Relaxed structures: Sr2Pb4I11Br

In Sr2Pb4I11Br, every Sr atom was replaced by Mg, Zn or Cd. Each began in the structure of Sr2Pb4I11Br, and the atoms and the lattice relaxed within its symmetry.

Mg2Pb4I11Br (Pm), relaxed in r2SCAN+rVV10:
{"group": "Pm", "cell": {"a": 7.54, "b": 4.373, "c": 21.34, "beta": 96.52}, "sites": [["Br", "1a", 0.6895, 0, 0.0663], ["I", "1a", 0.0762, 0, 0.2336], ["I", "1a", 0.1935, 0, 0.5783], ["I", "1a", 0.3093, 0, 0.9291], ["I", "1a", 0.8053, 0, 0.4209], ["I", "1a", 0.9219, 0, 0.7661], ["I", "1b", 0.1906, 0.5, 0.0778], ["I", "1b", 0.3091, 0.5, 0.4195], ["I", "1b", 0.421, 0.5, 0.7662], ["I", "1b", 0.5818, 0.5, 0.2316], ["I", "1b", 0.6928, 0.5, 0.5786], ["I", "1b", 0.8091, 0.5, 0.9274], ["Mg", "1a", 0.9929, 0, 0.0038], ["Mg", "1b", 0.5063, 0.5, 0.0033], ["Pb", "1a", 0.4437, 0, 0.3252], ["Pb", "1a", 0.5572, 0, 0.6726], ["Pb", "1b", 0.0573, 0.5, 0.6721], ["Pb", "1b", 0.9425, 0.5, 0.3276]]}

Zn2Pb4I11Br (Pm), relaxed in r2SCAN+rVV10:
{"group": "Pm", "cell": {"a": 7.914, "b": 4.345, "c": 21.309, "beta": 98.89}, "sites": [["Br", "1a", 0.6926, 0, 0.0806], ["I", "1a", 0.0717, 0, 0.237], ["I", "1a", 0.1965, 0, 0.5778], ["I", "1a", 0.3281, 0, 0.9268], ["I", "1a", 0.803, 0, 0.4211], ["I", "1a", 0.9256, 0, 0.7612], ["I", "1b", 0.1702, 0.5, 0.08], ["I", "1b", 0.3049, 0.5, 0.4191], ["I", "1b", 0.4216, 0.5, 0.7627], ["I", "1b", 0.577, 0.5, 0.2354], ["I", "1b", 0.6912, 0.5, 0.5782], ["I", "1b", 0.8249, 0.5, 0.9192], ["Pb", "1a", 0.4423, 0, 0.3268], ["Pb", "1a", 0.5607, 0, 0.6706], ["Pb", "1b", 0.0567, 0.5, 0.6696], ["Pb", "1b", 0.9362, 0.5, 0.3295], ["Zn", "1a", 0.9794, 0, 0.0796], ["Zn", "1b", 0.5173, 0.5, 0.9247]]}

Cd2Pb4I11Br (Pm), relaxed in r2SCAN+rVV10:
{"group": "Pm", "cell": {"a": 7.61, "b": 4.417, "c": 21.209, "beta": 96.58}, "sites": [["Br", "1a", 0.6896, 0, 0.0705], ["Cd", "1a", 0.9969, 0, 0.0035], ["Cd", "1b", 0.5035, 0.5, 0.0034], ["I", "1a", 0.0762, 0, 0.2342], ["I", "1a", 0.1931, 0, 0.5784], ["I", "1a", 0.3086, 0, 0.9256], ["I", "1a", 0.8051, 0, 0.4206], ["I", "1a", 0.9211, 0, 0.7652], ["I", "1b", 0.1935, 0.5, 0.0805], ["I", "1b", 0.3091, 0.5, 0.4193], ["I", "1b", 0.4206, 0.5, 0.7652], ["I", "1b", 0.5824, 0.5, 0.2324], ["I", "1b", 0.6928, 0.5, 0.5787], ["I", "1b", 0.8075, 0.5, 0.9255], ["Pb", "1a", 0.4436, 0, 0.3253], ["Pb", "1a", 0.5567, 0, 0.672], ["Pb", "1b", 0.0569, 0.5, 0.6717], ["Pb", "1b", 0.9428, 0.5, 0.3277]]}

Cd2Pb4I11Br (Pm), held on the lattice of Sr2Pb4I11Br, relaxed in rVV10:
{"group": "Pm", "cell": {"a": 8.05, "b": 4.654, "c": 20.74, "beta": 97.36}, "sites": [["Br", "1a", 0.6905, 0, 0.0705], ["Cd", "1a", 0.9952, 0, 0.0049], ["Cd", "1b", 0.5034, 0.5, 0.0019], ["I", "1a", 0.075, 0, 0.235], ["I", "1a", 0.1931, 0, 0.5785], ["I", "1a", 0.309, 0, 0.9255], ["I", "1a", 0.8041, 0, 0.4205], ["I", "1a", 0.9214, 0, 0.7645], ["I", "1b", 0.1943, 0.5, 0.0807], ["I", "1b", 0.3097, 0.5, 0.4192], ["I", "1b", 0.4211, 0.5, 0.7644], ["I", "1b", 0.5828, 0.5, 0.2333], ["I", "1b", 0.6931, 0.5, 0.5788], ["I", "1b", 0.8072, 0.5, 0.9256], ["Pb", "1a", 0.4432, 0, 0.3254], ["Pb", "1a", 0.557, 0, 0.6716], ["Pb", "1b", 0.0572, 0.5, 0.6714], ["Pb", "1b", 0.9426, 0.5, 0.3282]]}

Cd2Pb4I11Br (Pm), held on the lattice of Sr2Pb4I11Br, relaxed in r2SCAN+rVV10:
{"group": "Pm", "cell": {"a": 7.983, "b": 4.613, "c": 21.045, "beta": 97.21}, "sites": [["Br", "1a", 0.69, 0, 0.0672], ["Cd", "1a", 0.9943, 0, 0.0055], ["Cd", "1b", 0.5042, 0.5, 0.0012], ["I", "1a", 0.0765, 0, 0.238], ["I", "1a", 0.1946, 0, 0.5823], ["I", "1a", 0.3109, 0, 0.9288], ["I", "1a", 0.8031, 0, 0.4166], ["I", "1a", 0.9207, 0, 0.7612], ["I", "1b", 0.1927, 0.5, 0.0776], ["I", "1b", 0.3073, 0.5, 0.4157], ["I", "1b", 0.4205, 0.5, 0.7611], ["I", "1b", 0.5821, 0.5, 0.2368], ["I", "1b", 0.6947, 0.5, 0.5825], ["I", "1b", 0.8088, 0.5, 0.9286], ["Pb", "1a", 0.4425, 0, 0.3258], ["Pb", "1a", 0.5576, 0, 0.6718], ["Pb", "1b", 0.0576, 0.5, 0.6717], ["Pb", "1b", 0.9418, 0.5, 0.3275]]}
